Crystal record: NbWMo4 (Cmmm)

The starting structure is a guess, made by putting other elements into another crystal's structure, and relaxing or resizing it with learned potentials.

r2SCAN: meta-GGA DFT, gave the structure
HSE06: hybrid DFT, relaxed for itself

Computing times, on virtual CPUs of a shared AMD EPYC server
Method | k-points | One run
r2SCAN | 9×9×8 | 49 s on 1 CPU
r2SCAN+rVV10+SOC | 9×9×8 | 72 s on 2 CPUs
HISS | 7×7×7 | 43 s on 4 CPUs
HSE06 | 7×7×7 | 45 s on 4 CPUs
PBEsol+DMFT (w2dynamics) | 8×8×8 | not given
One run is the wall time to compute the 6-atom cell from scratch, at fixed geometry with those k-points, plus any analysis of its bands, orbitals and charges, which differs between methods. DMFT's k-points and times are for primitive cells, which can have fewer atoms, and one run covers its bands and all the iterations of its loop.

The plasma energy is the unscreened one, from the bands' slopes on the Fermi surface, which was sampled on a fine grid of its own, and not on the k-mesh. It is not the plasmon's energy, which is shifted by transitions between bands. Among metals that have been measured, Drude fits to optical data mostly come within 10% of such values for simple and noble metals. They are up to about 40% lower for transition metals and their compounds, and lower still for strongly correlated ones. The mean over directions is a root mean square. Spin-orbit coupling can matter with W: in tests on metals with 5d elements, it lowered the plasma energy by 5% typically and 17% at most. The resistivity is only the part that phonons cause in a perfect, ordered crystal, by the Boltzmann equation with harmonic phonons and no thermal expansion. In tests, half of 74 compounds measured 1.1 to 2 times r2SCAN's value, or 1.2 to 2.1 times PBEsol's, in part from their defects. A quarter measured more, carbides often several times as much, and a few about a third less than was computed. Spin-orbit coupling is left out, and can matter with W: in tests with Ta, W, Re, Ir and Pt, leaving it out put the resistivity 4 to 36% low. The mean over directions is the inverse of the mean conductivity, and is near a polycrystal's value. HSE06 tends to make a metal's bands too wide and its moments too large, so a GGA is often nearer to measurement.

{"space_group": "Cmmm (No. 65)", "abc_angstrom": [4.492, 9.538, 4.485], "angles": [90, 90, 90], "sites": [["Nb", "2a", 0, 0, 0], ["Mo", "4i", 0, 0.3316, 0], ["Mo", "4j", 0, 0.1682, 0.5], ["W", "2c", 0, 0.5, 0.5]]}

Property | r2SCAN | HSE06
Formation energy (eV/atom) | −0.074 | −0.080
Volume per atom (Å³) | 16.01 | 15.82
Resistivity from phonons at 300 K (mean over directions), in μΩ cm | 5.61 | n/a
Drude plasma energy (mean over directions), in eV | 7.21 | n/a

It has no band gap in r2SCAN. It has none in HISS or HSE06 either. Dynamical mean-field theory (PBEsol+DMFT in w2dynamics; U = 3.2 eV and J = 0.53 eV on Mo d; U = 3 eV and J = 0.48 eV on Nb d) describes the paramagnet at 600 K. Such results depend on U and J. The paramagnet is a Fermi liquid. It has a mass enhancement of 1.1 and no large unscreened d moment.

At 0 K, r2SCAN finds no imaginary vibration in a supercell of 162 atoms.